Relaxed point defects in IrAlCl6 (P2/c)

Each is one defect in a periodic cell, named by the atoms that it adds and removes. Nearby atoms may have rearranged, and its site needn't be the most stable one. Unless it was free, the lattice is the bulk crystal's, which may come from another functional.

Cl in place of one Ir atom (Al6Cl37Ir5, charge -2), loosely relaxed in r2SCAN+rVV10:
48
Lattice="7.9713 0 -5.6382 0 -10.3345 0 -2.1975 0 -11.3263" pbc="T T T"
Cl 5.685 -8.68 -16.88
Al 5.29 -5.989 -15.305
Cl 6.162 -4.201 -14.063
Cl 3.285 -9.539 -14.042
Cl 6.293 -7.419 -14.042
Cl 3.388 -5.727 -13.964
Cl 6.227 -0.732 -14.043
Cl 3.33 -2.531 -13.912
Ir 4.326 -0.779 -12.727
Al 4.359 -4.143 -12.645
Cl -0.518 -9.91 -11.632
Cl -0.658 -2.763 -11.568
Cl 5.309 -2.522 -11.376
Cl 5.189 -9.428 -11.34
Cl 2.44 -0.729 -11.255
Cl -0.819 -5.903 -11.189
Cl 5.239 -5.791 -11.201
Cl 2.466 -4.324 -11.206
Cl 2.388 -7.627 -11.116
Ir 3.346 -9.395 -9.89
Al 3.376 -5.954 -9.868
Cl 4.338 -7.671 -8.621
Cl 4.257 -0.767 -8.55
Cl 1.463 -9.567 -8.475
Cl 1.494 -5.912 -8.471
Cl 4.273 -4.43 -8.374
Cl 1.398 -2.677 -8.32
Ir 2.392 -0.916 -7.125
Al 2.365 -4.349 -7.043
Cl 6.594 -1.144 -5.901
Cl 3.332 -9.587 -5.758
Cl 3.341 -2.652 -5.838
Cl 0.516 -0.833 -5.722
Cl 3.272 -5.925 -5.616
Cl 0.506 -4.506 -5.632
Cl 6.638 -4.377 -5.563
Cl 0.455 -7.772 -5.49
Cl 6.079 -7.388 -5.191
Ir 1.467 -9.559 -4.319
Al 1.418 -6.116 -4.207
Cl 2.404 -0.975 -3.066
Cl 2.434 -7.829 -3.036
Cl -0.409 -9.804 -2.941
Cl -0.419 -6.095 -2.758
Cl 2.342 -4.594 -2.773
Cl -0.464 -2.88 -2.771
Ir 0.539 -1.135 -1.571
Al 0.451 -4.454 -1.341

Cl in place of one Ir atom (Al6Cl37Ir5, charge -4), loosely relaxed in r2SCAN+rVV10:
48
Lattice="7.9713 0 -5.6382 0 -10.3345 0 -2.1975 0 -11.3263" pbc="T T T"
Al 4.639 -6.883 -15.8
Cl 6.203 -7.525 -14.508
Cl 3.533 -5.646 -13.866
Cl 3.506 -9.683 -13.828
Cl 3.586 -2.54 -13.836
Al 4.718 -4.191 -12.7
Ir 4.539 -0.876 -12.536
Cl -0.421 -5.905 -11.567
Cl -0.504 -9.772 -11.487
Cl -0.669 -2.711 -11.497
Cl 5.341 -9.469 -11.179
Cl 5.349 -5.915 -11.175
Cl 2.629 -4.302 -11.211
Cl 5.497 -2.644 -11.189
Cl 2.594 -0.808 -11.158
Cl 2.483 -7.674 -11.133
Al 3.424 -5.947 -9.923
Ir 3.419 -9.399 -9.84
Cl 4.33 -7.632 -8.574
Cl 1.48 -5.884 -8.594
Cl 1.486 -9.553 -8.492
Cl 4.311 -0.74 -8.45
Cl 4.294 -4.418 -8.392
Cl 1.439 -2.644 -8.421
Cl -1.496 -4.215 -8.297
Cl -1.552 -0.746 -8.242
Al 2.316 -4.314 -7.151
Ir 2.377 -0.914 -7.127
Cl 7.122 -7.871 -6.333
Cl 3.33 -2.652 -5.866
Cl 3.267 -9.615 -5.758
Cl 3.176 -5.883 -5.785
Cl 0.484 -4.432 -5.745
Cl 6.674 -0.997 -5.65
Cl 0.526 -0.864 -5.698
Cl 0.422 -7.756 -5.553
Cl 6.727 -4.739 -5.509
Ir 1.4 -9.531 -4.305
Cl 4.869 -7.716 -4.309
Al 1.386 -6.01 -4.289
Cl 2.131 -7.745 -2.965
Cl -0.457 -5.83 -2.982
Cl 2.373 -4.42 -2.998
Cl 2.368 -0.878 -2.984
Cl -0.451 -9.827 -2.93
Cl -0.489 -2.806 -2.562
Ir 0.545 -1.007 -1.416
Al 0.581 -4.475 -1.325

Cl in place of one Ir atom (Al6Cl37Ir5, charge -1, atomic moments summing to 0.9 μB), loosely relaxed in r2SCAN+rVV10:
48
Lattice="7.9713 0 -5.6382 0 -10.3345 0 -2.1975 0 -11.3263" pbc="T T T"
Al 5.299 -5.974 -15.313
Cl 3.245 -9.578 -14.069
Cl 6.181 -0.754 -14.072
Cl 6.252 -7.44 -14.045
Cl 3.372 -5.734 -13.998
Cl 6.153 -4.205 -14.045
Cl 3.318 -2.538 -13.94
Ir 4.317 -0.761 -12.787
Al 4.334 -4.183 -12.65
Cl -0.496 -9.922 -11.572
Cl -0.642 -2.77 -11.553
Cl 5.194 -9.411 -11.385
Cl 5.265 -2.481 -11.407
Cl 2.481 -0.748 -11.273
Cl -0.815 -5.901 -11.168
Cl 5.238 -5.775 -11.206
Cl 2.461 -4.326 -11.224
Cl 2.395 -7.633 -11.124
Ir 3.366 -9.398 -9.903
Al 3.371 -5.949 -9.861
Cl 4.345 -7.681 -8.638
Cl 1.49 -9.56 -8.486
Cl 1.494 -5.909 -8.475
Cl 4.279 -0.759 -8.541
Cl 4.277 -4.433 -8.375
Cl 1.414 -2.668 -8.326
Ir 2.404 -0.911 -7.124
Al 2.37 -4.351 -7.036
Cl 3.35 -2.641 -5.834
Cl 6.665 -1.135 -5.805
Cl 3.319 -9.577 -5.746
Cl 0.522 -0.836 -5.727
Cl 7.876 -8.651 -5.574
Cl 3.276 -5.928 -5.608
Cl 0.509 -4.5 -5.632
Cl 6.638 -4.381 -5.566
Cl 0.45 -7.777 -5.482
Cl 6.088 -7.41 -5.223
Ir 1.455 -9.558 -4.306
Al 1.417 -6.109 -4.206
Cl 2.418 -7.838 -3.018
Cl 2.379 -0.978 -3.043
Cl -0.412 -9.804 -2.914
Cl -0.422 -6.083 -2.757
Cl 2.342 -4.596 -2.763
Cl -0.462 -2.852 -2.744
Ir 0.55 -1.125 -1.526
Al 0.46 -4.466 -1.341

Cl in place of one Ir atom (Al6Cl37Ir5, charge -3, atomic moments summing to 0.9 μB), loosely relaxed in r2SCAN+rVV10:
48
Lattice="7.9713 0 -5.6382 0 -10.3345 0 -2.1975 0 -11.3263" pbc="T T T"
Al 4.704 -6.853 -15.782
Cl 6.185 -7.56 -14.419
Cl 3.497 -5.682 -13.897
Cl 3.527 -2.557 -13.864
Cl 6.319 -0.747 -13.947
Cl 3.356 -9.707 -13.845
Al 4.658 -4.231 -12.699
Ir 4.479 -0.851 -12.611
Cl -0.433 -9.808 -11.477
Cl -0.356 -5.864 -11.514
Cl -0.648 -2.699 -11.477
Cl 5.314 -9.458 -11.236
Cl 5.35 -5.893 -11.174
Cl 2.648 -4.303 -11.228
Cl 5.448 -2.579 -11.245
Cl 2.599 -0.834 -11.154
Cl 2.49 -7.678 -11.134
Al 3.429 -5.947 -9.908
Ir 3.421 -9.407 -9.846
Cl 4.346 -7.652 -8.585
Cl 1.491 -5.89 -8.592
Cl 1.492 -9.545 -8.497
Cl 4.297 -4.421 -8.384
Cl 1.43 -2.651 -8.427
Cl 4.304 -0.748 -8.445
Cl -1.548 -4.205 -8.289
Al 2.316 -4.321 -7.143
Ir 2.36 -0.918 -7.132
Cl 7.329 -7.858 -6.284
Cl 3.315 -2.645 -5.862
Cl 3.23 -9.62 -5.761
Cl 3.182 -5.881 -5.761
Cl 0.476 -4.436 -5.747
Cl 0.495 -0.856 -5.713
Cl 6.726 -0.949 -5.604
Cl 0.408 -7.753 -5.532
Cl 6.761 -4.736 -5.501
Cl 4.96 -7.77 -4.43
Ir 1.379 -9.53 -4.304
Al 1.389 -6.004 -4.288
Cl 2.179 -7.755 -2.985
Cl -0.443 -5.816 -2.958
Cl 2.372 -4.413 -2.982
Cl 2.328 -0.908 -2.995
Cl -0.457 -9.808 -2.901
Cl -0.477 -2.775 -2.525
Ir 0.562 -0.987 -1.375
Al 0.62 -4.492 -1.312

Al in place of one Cl atom (Al7Cl35Ir6, charge +2), relaxed in r2SCAN+rVV10:
48
Lattice="7.9713 0 -5.6382 0 -10.3345 0 -2.1975 0 -11.3263" pbc="T T T"
Ir 5.497 -9.62 -15.72
Al 5.357 -6.056 -15.616
Cl 3.565 -9.57 -14.213
Cl 3.508 -6.058 -14.22
Cl 6.197 -0.926 -14.166
Cl 6.263 -4.572 -14.1
Cl 3.383 -2.746 -14.053
Al 4.359 -4.444 -12.8
Ir 4.295 -0.98 -12.796
Cl 5.239 -2.707 -11.521
Cl 5.068 -9.61 -11.372
Cl 1.639 -8.3 -11.428
Cl 2.446 -4.641 -11.415
Cl 5.213 -5.98 -11.262
Cl -0.746 -5.877 -11.339
Cl -0.709 -2.594 -11.329
Cl 2.424 -1.054 -11.289
Al -0.142 -9.565 -11.006
Ir 3.154 -9.559 -10.012
Al 3.503 -5.735 -9.759
Cl -1.532 -7.844 -8.814
Cl 4.083 -7.733 -8.823
Cl 1.265 -9.609 -8.587
Cl 1.553 -5.797 -8.542
Cl 4.188 -0.661 -8.505
Cl 4.36 -4.265 -8.369
Cl 1.406 -2.597 -8.288
Ir 2.317 -0.83 -7.053
Al 2.394 -4.242 -7.004
Cl 3.348 -2.476 -5.781
Cl 3.224 -9.462 -5.7
Cl 6.639 -4.454 -5.673
Cl 0.522 -4.374 -5.678
Cl 6.689 -7.824 -5.568
Cl 3.324 -5.808 -5.626
Cl 6.567 -0.897 -5.591
Cl 0.526 -0.742 -5.519
Cl 0.461 -7.684 -5.434
Al 1.442 -5.917 -4.241
Ir 1.455 -9.376 -4.149
Cl 2.442 -7.6 -2.994
Cl -0.416 -5.755 -2.866
Cl 2.397 -4.354 -2.793
Cl -0.305 -9.399 -2.578
Cl -0.265 -2.405 -2.587
Cl 2.444 -0.561 -2.607
Al 0.546 -4.25 -1.412
Ir 0.588 -0.693 -1.103

Al in place of one Cl atom (Al7Cl35Ir6, charge +4), loosely relaxed in r2SCAN+rVV10:
48
Lattice="7.9713 0 -5.6382 0 -10.3345 0 -2.1975 0 -11.3263" pbc="T T T"
Ir 5.31 -9.455 -15.526
Al 5.043 -6.07 -15.301
Cl 6.278 -7.699 -14.306
Cl 3.293 -9.642 -14.185
Cl 3.234 -5.917 -14.066
Cl 6.131 -4.507 -14.096
Cl 6.136 -0.82 -14.111
Cl 3.318 -2.667 -13.972
Al 1.369 -9.364 -12.775
Al 4.275 -4.299 -12.659
Ir 4.278 -0.908 -12.736
Cl -0.793 -2.704 -11.516
Cl 5.121 -9.508 -11.382
Cl 2.139 -7.851 -11.356
Cl 5.248 -2.574 -11.449
Cl 2.306 -0.7 -11.354
Cl -0.735 -9.72 -11.198
Cl 5.165 -5.876 -11.231
Cl 2.432 -4.405 -11.246
Ir 3.271 -9.353 -9.92
Al 3.512 -5.655 -9.67
Cl 4.248 -7.622 -8.702
Cl 1.559 -5.73 -8.488
Cl 4.225 -0.587 -8.483
Cl 1.447 -9.381 -8.438
Cl 7.356 -2.427 -8.401
Cl 4.379 -4.2 -8.273
Cl 1.442 -2.432 -8.335
Al 2.372 -4.088 -7.039
Ir 2.368 -0.701 -7.042
Cl 0.366 -4.171 -5.781
Cl 6.749 -4.553 -5.651
Cl 3.299 -2.428 -5.741
Cl 3.277 -9.366 -5.65
Cl 3.181 -5.719 -5.551
Cl 6.583 -0.786 -5.606
Cl 0.504 -0.571 -5.611
Cl 6.67 -7.685 -5.485
Cl 0.466 -7.61 -5.393
Al 1.211 -5.671 -4.435
Ir 1.449 -9.335 -4.171
Cl -0.467 -5.85 -2.871
Cl 2.425 -0.682 -2.758
Cl -0.383 -9.455 -2.687
Cl 2.536 -7.842 -2.691
Cl 2.243 -4.459 -2.749
Al 0.307 -4.097 -1.636
Ir 0.454 -0.873 -1.373

Al in place of one Cl atom (Al7Cl35Ir6, charge -2, atomic moments summing to 1.6 μB), loosely relaxed in r2SCAN+rVV10:
48
Lattice="7.9713 0 -5.6382 0 -10.3345 0 -2.1975 0 -11.3263" pbc="T T T"
Ir 5.249 -9.369 -15.695
Al 5.322 -5.937 -15.47
Cl 3.256 -9.326 -14.484
Cl 6.033 -0.763 -14.328
Cl 3.502 -5.873 -14.051
Cl 6.251 -4.364 -13.997
Cl 3.264 -2.688 -14.009
Ir 4.199 -0.852 -12.878
Al 4.346 -4.175 -12.624
Cl 5.054 -9.326 -11.703
Cl -0.806 -9.519 -11.459
Cl -0.715 -2.581 -11.457
Cl 2.312 -0.652 -11.488
Cl 5.257 -5.876 -11.2
Cl -0.727 -5.816 -11.174
Cl 2.513 -4.375 -11.175
Al 5.382 -1.973 -11.195
Cl 2.299 -7.65 -10.996
Ir 3.358 -9.494 -10.016
Al 3.435 -6.034 -9.787
Cl 4.587 -1.082 -9.229
Cl 4.424 -7.833 -8.687
Cl -1.687 -7.708 -8.717
Cl 1.615 -9.715 -8.44
Cl 1.61 -5.954 -8.358
Cl 4.366 -4.488 -8.35
Cl 1.462 -2.705 -8.174
Ir 2.407 -0.92 -6.962
Al 2.462 -4.327 -6.918
Cl 3.423 -9.607 -5.755
Cl 6.547 -0.665 -5.787
Cl 3.392 -2.637 -5.71
Cl 6.597 -7.533 -5.562
Cl 6.66 -4.347 -5.56
Cl -0.522 -1.592 -5.623
Cl 0.632 -7.755 -5.48
Cl 3.441 -5.912 -5.532
Cl 0.618 -4.584 -5.543
Ir 1.581 -9.588 -4.372
Al 1.578 -6.151 -4.121
Cl -0.352 -9.669 -2.992
Cl 2.352 -0.949 -2.952
Cl 2.552 -7.599 -2.785
Cl -0.341 -5.954 -2.733
Cl 2.395 -4.397 -2.734
Cl -0.475 -2.723 -2.6
Ir 0.509 -0.904 -1.489
Al 0.568 -4.334 -1.353

Al in place of one Cl atom (Al7Cl35Ir6, charge -4), loosely relaxed in r2SCAN+rVV10:
48
Lattice="7.9713 0 -5.6382 0 -10.3345 0 -2.1975 0 -11.3263" pbc="T T T"
Ir 5.223 -9.299 -15.717
Al 5.351 -5.877 -15.449
Cl 3.184 -9.166 -14.588
Cl 5.999 -0.689 -14.358
Cl 3.564 -5.828 -14.019
Cl 3.307 -2.677 -13.981
Ir 4.18 -0.771 -12.925
Al 4.429 -4.181 -12.466
Cl 5.011 -9.273 -11.733
Cl 2.273 -0.653 -11.573
Cl -0.819 -9.486 -11.467
Cl -0.746 -2.542 -11.444
Al 5.317 -2.096 -11.347
Cl -0.734 -5.772 -11.204
Cl 5.241 -6.065 -11.149
Cl 2.445 -4.516 -11.128
Cl 2.222 -7.693 -10.958
Ir 3.334 -9.554 -10.03
Al 3.411 -6.13 -9.77
Cl 4.591 -1.172 -9.349
Cl -1.664 -7.674 -8.735
Cl 4.383 -7.896 -8.624
Cl 1.596 -9.837 -8.469
Cl -1.621 -4.401 -8.389
Cl 1.616 -6.047 -8.277
Cl 4.369 -4.575 -8.344
Cl 1.506 -2.808 -8.212
Cl 7.42 -2.707 -8.241
Ir 2.427 -1.008 -7.003
Al 2.482 -4.37 -6.903
Cl 6.488 -0.591 -5.796
Cl 3.318 -9.656 -5.748
Cl 3.451 -2.687 -5.735
Cl -0.59 -1.595 -5.721
Cl 6.612 -7.435 -5.583
Cl 3.474 -5.932 -5.484
Cl 0.657 -4.572 -5.512
Cl 6.662 -4.286 -5.539
Cl 0.636 -7.706 -5.398
Ir 1.481 -9.604 -4.374
Al 1.63 -6.16 -4.049
Cl -0.412 -9.651 -2.99
Cl 2.284 -0.941 -2.984
Cl -0.329 -5.922 -2.714
Cl 2.36 -4.258 -2.745
Cl 2.675 -7.371 -2.593
Ir 0.464 -0.871 -1.498
Al 0.553 -4.27 -1.361

Al in place of one Cl atom (Al7Cl35Ir6, charge +1, atomic moments summing to 1 μB), loosely relaxed in r2SCAN+rVV10:
48
Lattice="7.9713 0 -5.6382 0 -10.3345 0 -2.1975 0 -11.3263" pbc="T T T"
Ir 5.567 -9.489 -15.646
Al 5.369 -6.023 -15.57
Cl 3.377 -9.617 -14.156
Cl 3.498 -6.004 -14.184
Cl 6.258 -4.485 -14.086
Cl 6.197 -0.817 -14.105
Cl 3.375 -2.731 -14.034
Al 4.366 -4.395 -12.778
Ir 4.266 -0.956 -12.781
Cl 5.251 -2.682 -11.494
Cl 5.014 -9.56 -11.386
Cl 1.598 -8.276 -11.371
Cl 2.446 -4.614 -11.382
Cl -0.655 -2.615 -11.431
Cl 5.213 -5.96 -11.253
Cl -0.742 -5.854 -11.307
Cl 2.391 -1.039 -11.288
Al -0.293 -9.483 -11.19
Ir 3.116 -9.555 -9.998
Al 3.494 -5.742 -9.753
Cl 4.077 -7.732 -8.82
Cl -1.593 -7.73 -8.677
Cl 1.299 -9.626 -8.496
Cl 1.546 -5.811 -8.527
Cl 4.206 -0.674 -8.533
Cl 4.366 -4.296 -8.356
Cl 1.416 -2.627 -8.28
Ir 2.355 -0.861 -7.062
Al 2.399 -4.263 -6.985
Cl 3.384 -2.527 -5.786
Cl 3.279 -9.492 -5.735
Cl 0.529 -4.4 -5.654
Cl 3.331 -5.843 -5.627
Cl 6.641 -4.437 -5.638
Cl 0.549 -0.768 -5.552
Cl 6.708 -0.802 -5.582
Cl 6.721 -7.755 -5.533
Cl 0.488 -7.688 -5.459
Ir 1.493 -9.406 -4.207
Al 1.447 -5.96 -4.221
Cl 2.493 -7.656 -3.018
Cl -0.388 -5.887 -2.824
Cl 2.383 -4.396 -2.805
Cl 2.454 -0.691 -2.78
Cl -0.271 -9.435 -2.652
Cl -0.431 -2.585 -2.643
Al 0.5 -4.244 -1.433
Ir 0.686 -0.715 -1.224

Al in place of one Cl atom (Al7Cl35Ir6, charge +3, atomic moments summing to 0.9 μB), loosely relaxed in r2SCAN+rVV10:
48
Lattice="7.9713 0 -5.6382 0 -10.3345 0 -2.1975 0 -11.3263" pbc="T T T"
Ir 5.309 -9.421 -15.522
Al 5.049 -6.096 -15.298
Cl 3.242 -5.902 -14.056
Cl 6.128 -4.486 -14.111
Cl 6.113 -0.765 -14.118
Cl 3.11 -9.615 -14.006
Cl 3.318 -2.644 -13.965
Al 1.289 -9.4 -12.714
Al 4.288 -4.276 -12.676
Ir 4.275 -0.891 -12.715
Cl -0.791 -2.689 -11.521
Cl 5.296 -2.577 -11.478
Cl -0.536 -9.689 -11.405
Cl 5.129 -9.502 -11.359
Cl 2.148 -7.82 -11.305
Cl 2.437 -4.379 -11.25
Cl 2.359 -0.762 -11.278
Cl 5.158 -5.871 -11.244
Ir 3.277 -9.361 -9.906
Al 3.479 -5.684 -9.705
Cl -1.662 -7.672 -8.674
Cl 4.239 -7.607 -8.698
Cl 1.538 -5.739 -8.491
Cl 4.233 -0.602 -8.475
Cl 1.444 -9.405 -8.433
Cl 7.296 -2.44 -8.372
Cl 4.356 -4.222 -8.301
Cl 1.426 -2.457 -8.324
Al 2.369 -4.109 -7.04
Ir 2.369 -0.722 -7.044
Cl 0.386 -4.199 -5.753
Cl 3.314 -2.454 -5.756
Cl 3.286 -9.391 -5.66
Cl 3.201 -5.729 -5.552
Cl 6.748 -4.527 -5.635
Cl 6.619 -0.734 -5.596
Cl 0.496 -0.589 -5.626
Cl 6.653 -7.658 -5.483
Cl 0.477 -7.6 -5.398
Al 1.244 -5.702 -4.398
Ir 1.448 -9.35 -4.192
Cl 2.541 -7.822 -2.752
Cl -0.457 -5.852 -2.849
Cl 2.383 -0.749 -2.84
Cl -0.389 -9.462 -2.719
Cl 2.241 -4.439 -2.741
Al 0.294 -4.082 -1.619
Ir 0.456 -0.871 -1.404

Al in place of one Cl atom (Al7Cl35Ir6, charge -1, atomic moments summing to 0.6 μB), loosely relaxed in r2SCAN+rVV10:
48
Lattice="7.9713 0 -5.6382 0 -10.3345 0 -2.1975 0 -11.3263" pbc="T T T"
Ir 5.278 -9.413 -15.601
Al 5.311 -5.996 -15.488
Cl 3.29 -9.409 -14.372
Cl 6.193 -0.775 -14.27
Cl 3.504 -5.887 -14.055
Cl 6.261 -4.369 -14.042
Cl 3.375 -2.674 -13.994
Ir 4.411 -0.941 -12.776
Al 4.407 -4.19 -12.677
Cl 5.206 -9.36 -11.654
Cl -0.708 -2.652 -11.511
Cl -0.792 -9.584 -11.379
Cl 2.477 -0.738 -11.443
Cl -0.757 -5.889 -11.229
Cl 5.315 -5.799 -11.232
Cl 2.609 -4.303 -11.227
Cl 2.4 -7.652 -11.088
Al 5.726 -1.798 -11.011
Ir 3.444 -9.475 -10.027
Al 3.456 -6.017 -9.834
Cl 4.693 -0.994 -9.131
Cl 4.442 -7.784 -8.705
Cl -1.662 -7.704 -8.69
Cl 1.65 -9.705 -8.537
Cl 1.583 -5.945 -8.466
Cl 4.363 -4.494 -8.364
Cl 7.443 -9.543 -8.312
Cl 1.501 -2.705 -8.328
Cl 7.438 -2.716 -8.217
Ir 2.433 -0.946 -7.099
Al 2.432 -4.317 -7.022
Cl 3.351 -2.654 -5.776
Cl 3.114 -9.644 -5.711
Cl 3.288 -5.968 -5.613
Cl 0.528 -4.491 -5.649
Cl 6.629 -4.413 -5.581
Cl 6.547 -0.766 -5.608
Cl 0.342 -7.75 -5.492
Cl 6.551 -7.62 -5.496
Cl -0.096 -1.039 -5.4
Ir 1.261 -9.546 -4.275
Al 1.411 -6.101 -4.253
Cl 2.36 -7.841 -3.085
Cl 2.225 -0.868 -2.919
Cl -0.415 -5.961 -2.784
Cl 2.353 -4.537 -2.787
Al 0.517 -4.384 -1.37
Ir 0.44 -0.92 -1.398

Al in place of one Cl atom (Al7Cl35Ir6, charge -3, atomic moments summing to 1 μB), loosely relaxed in r2SCAN+rVV10:
48
Lattice="7.9713 0 -5.6382 0 -10.3345 0 -2.1975 0 -11.3263" pbc="T T T"
Ir 5.238 -9.327 -15.728
Al 5.34 -5.899 -15.457
Cl 3.218 -9.18 -14.582
Cl 6.001 -0.699 -14.336
Cl 3.548 -5.829 -14.027
Cl 6.339 -4.417 -14.035
Cl 3.317 -2.664 -13.958
Ir 4.186 -0.762 -12.889
Al 4.438 -4.179 -12.477
Cl 4.997 -9.26 -11.696
Cl -0.795 -9.518 -11.469
Cl -0.714 -2.563 -11.463
Cl 2.297 -0.632 -11.512
Al 5.32 -2.098 -11.317
Cl -0.727 -5.809 -11.216
Cl 5.234 -6.056 -11.149
Cl 2.447 -4.491 -11.135
Cl 2.222 -7.688 -10.935
Ir 3.333 -9.52 -10.002
Al 3.41 -6.086 -9.773
Cl 4.578 -1.116 -9.295
Cl -1.681 -7.7 -8.741
Cl 4.375 -7.879 -8.624
Cl 1.593 -9.768 -8.422
Cl 1.606 -5.99 -8.295
Cl 4.359 -4.527 -8.342
Cl 1.472 -2.729 -8.152
Al 2.477 -4.343 -6.905
Ir 2.418 -0.949 -6.938
Cl 3.449 -9.629 -5.766
Cl 6.545 -0.631 -5.823
Cl 3.426 -2.661 -5.699
Cl -0.595 -1.542 -5.674
Cl 6.623 -7.467 -5.602
Cl 6.673 -4.303 -5.562
Cl 0.667 -7.751 -5.475
Cl 3.46 -5.916 -5.499
Cl 0.63 -4.566 -5.524
Ir 1.609 -9.604 -4.393
Al 1.588 -6.141 -4.107
Cl -0.334 -9.665 -3.023
Cl 2.375 -0.949 -2.959
Cl 2.543 -7.566 -2.747
Cl -0.347 -5.928 -2.749
Cl 2.4 -4.369 -2.736
Cl -0.464 -2.706 -2.629
Ir 0.519 -0.89 -1.51
Al 0.567 -4.311 -1.361

Ir in place of one Cl atom (Al6Cl35Ir7, charge +2, atomic moments summing to 1.9 μB), loosely relaxed in r2SCAN+rVV10:
48
Lattice="7.9713 0 -5.6382 0 -10.3345 0 -2.1975 0 -11.3263" pbc="T T T"
Ir 5.538 -9.402 -15.488
Al 5.389 -5.937 -15.519
Cl 3.392 -9.679 -14.291
Cl 3.502 -5.977 -14.183
Cl 6.256 -4.404 -14.056
Cl 3.353 -2.738 -14.035
Cl 6.188 -0.779 -13.992
Al 4.347 -4.379 -12.752
Ir 4.194 -0.949 -12.78
Cl -0.578 -2.681 -11.498
Cl 5.169 -2.627 -11.454
Cl 4.88 -9.488 -11.441
Cl 1.397 -8.366 -11.377
Cl 2.411 -4.635 -11.407
Cl -0.747 -5.865 -11.278
Cl 2.309 -1.042 -11.329
Cl 5.22 -5.908 -11.237
Ir -0.395 -9.794 -11.009
Ir 2.99 -9.52 -10.05
Al 3.467 -5.714 -9.761
Cl 3.995 -7.726 -8.87
Cl -1.612 -7.646 -8.559
Cl 4.163 -0.627 -8.603
Cl 1.242 -9.597 -8.473
Cl 1.519 -5.772 -8.532
Cl 4.356 -4.273 -8.377
Cl 1.4 -2.6 -8.299
Ir 2.347 -0.834 -7.097
Al 2.393 -4.235 -7.003
Cl 3.289 -9.447 -5.802
Cl 3.408 -2.493 -5.837
Cl 3.336 -5.817 -5.658
Cl 0.531 -4.377 -5.653
Cl 6.651 -4.422 -5.644
Cl 0.556 -0.761 -5.576
Cl 6.881 -0.744 -5.577
Cl 0.484 -7.688 -5.471
Cl 6.741 -7.746 -5.444
Ir 1.53 -9.399 -4.259
Al 1.466 -5.956 -4.259
Cl 2.524 -7.645 -3.068
Cl 2.521 -0.746 -2.913
Cl -0.395 -5.89 -2.843
Cl 2.374 -4.402 -2.819
Cl -0.198 -9.509 -2.678
Cl -0.428 -2.543 -2.575
Al 0.519 -4.333 -1.43
Ir 0.792 -0.812 -1.351

Ir in place of one Cl atom (Al6Cl35Ir7, charge -2), loosely relaxed in r2SCAN+rVV10:
48
Lattice="7.9713 0 -5.6382 0 -10.3345 0 -2.1975 0 -11.3263" pbc="T T T"
Ir 5.582 -9.493 -15.526
Al 5.366 -6.071 -15.543
Cl 3.473 -5.92 -14.162
Cl 3.255 -9.515 -14.125
Cl 6.196 -4.387 -14.148
Cl 3.286 -2.624 -14.025
Al 4.307 -4.237 -12.773
Ir 4.161 -0.831 -12.76
Cl -0.67 -2.772 -11.535
Cl 5.185 -2.563 -11.489
Cl 4.991 -9.5 -11.393
Cl -0.771 -5.931 -11.334
Cl 5.235 -5.824 -11.317
Cl 2.446 -4.372 -11.349
Cl 1.837 -0.503 -11.204
Ir -0.225 -9.851 -11.119
Cl 2.32 -7.551 -11.149
Ir 3.199 -9.351 -9.922
Al 3.384 -5.949 -9.926
Cl 4.373 -7.607 -8.684
Cl -1.587 -7.67 -8.61
Cl 4.119 -0.755 -8.623
Cl 1.493 -5.853 -8.51
Cl 4.242 -4.348 -8.493
Cl -1.628 -0.79 -8.463
Cl 7.423 -2.762 -8.353
Cl 1.403 -9.418 -8.342
Cl 1.342 -2.607 -8.304
Al 2.38 -4.295 -7.091
Ir 2.339 -0.851 -7.091
Cl 3.37 -2.596 -5.883
Cl 3.345 -9.554 -5.738
Cl 3.33 -5.877 -5.68
Cl 6.6 -4.506 -5.665
Cl 0.541 -4.448 -5.67
Cl 0.538 -0.777 -5.57
Cl 6.711 -7.782 -5.467
Cl 0.504 -7.722 -5.462
Cl 6.877 -0.806 -5.545
Ir 1.532 -9.461 -4.223
Al 1.484 -6.034 -4.241
Cl 2.523 -7.698 -3.025
Cl 2.369 -4.456 -2.851
Cl 2.46 -0.847 -2.935
Cl -0.375 -6.001 -2.848
Cl -0.233 -9.543 -2.685
Al 0.463 -4.343 -1.45
Ir 0.683 -0.948 -1.396

Ir in place of one Cl atom (Al6Cl35Ir7, charge +1, atomic moments summing to 2.8 μB), loosely relaxed in r2SCAN+rVV10:
48
Lattice="7.9713 0 -5.6382 0 -10.3345 0 -2.1975 0 -11.3263" pbc="T T T"
Ir 5.488 -9.43 -15.539
Al 5.366 -5.974 -15.545
Cl 3.365 -9.611 -14.19
Cl 3.485 -5.967 -14.179
Cl 6.239 -4.421 -14.082
Cl 6.181 -0.784 -14.063
Cl 3.346 -2.71 -14.021
Al 4.343 -4.366 -12.762
Ir 4.232 -0.933 -12.766
Cl -0.647 -2.645 -11.495
Cl 5.211 -2.647 -11.471
Cl 4.984 -9.517 -11.405
Cl 2.425 -4.598 -11.378
Cl 1.614 -8.235 -11.332
Cl -0.769 -5.856 -11.305
Cl 5.201 -5.934 -11.262
Cl 2.357 -0.996 -11.302
Ir -0.437 -9.599 -11.168
Ir 3.097 -9.521 -9.999
Al 3.468 -5.751 -9.765
Cl 4.082 -7.716 -8.822
Cl -1.607 -7.662 -8.625
Cl 1.326 -9.6 -8.454
Cl 1.532 -5.807 -8.527
Cl 4.223 -0.665 -8.546
Cl 4.36 -4.306 -8.375
Cl 1.431 -2.615 -8.293
Ir 2.379 -0.854 -7.072
Al 2.403 -4.257 -6.999
Cl 3.301 -9.478 -5.751
Cl 3.409 -2.541 -5.807
Cl 0.532 -4.399 -5.66
Cl 3.327 -5.85 -5.645
Cl 6.628 -4.42 -5.645
Cl 0.558 -0.774 -5.584
Cl 6.79 -0.752 -5.588
Cl 0.476 -7.691 -5.482
Cl 6.674 -7.736 -5.469
Ir 1.499 -9.41 -4.249
Al 1.449 -5.978 -4.244
Cl 2.478 -7.661 -3.038
Cl 2.477 -0.727 -2.873
Cl -0.406 -5.904 -2.841
Cl 2.366 -4.412 -2.818
Cl -0.291 -9.516 -2.729
Cl -0.456 -2.598 -2.649
Al 0.493 -4.299 -1.441
Ir 0.687 -0.8 -1.349
